Relaxed crystal structures

SrSb2O6 (P-31m), relaxed in r2SCANh:
{"group": "P-31m", "cell": {"a": 5.272, "c": 5.392}, "sites": [["Sr", "1a", 0, 0, 0], ["Sb", "2d", "1/3", "2/3", 0.5], ["O", "6k", 0.3772, 0, 0.2963]]}
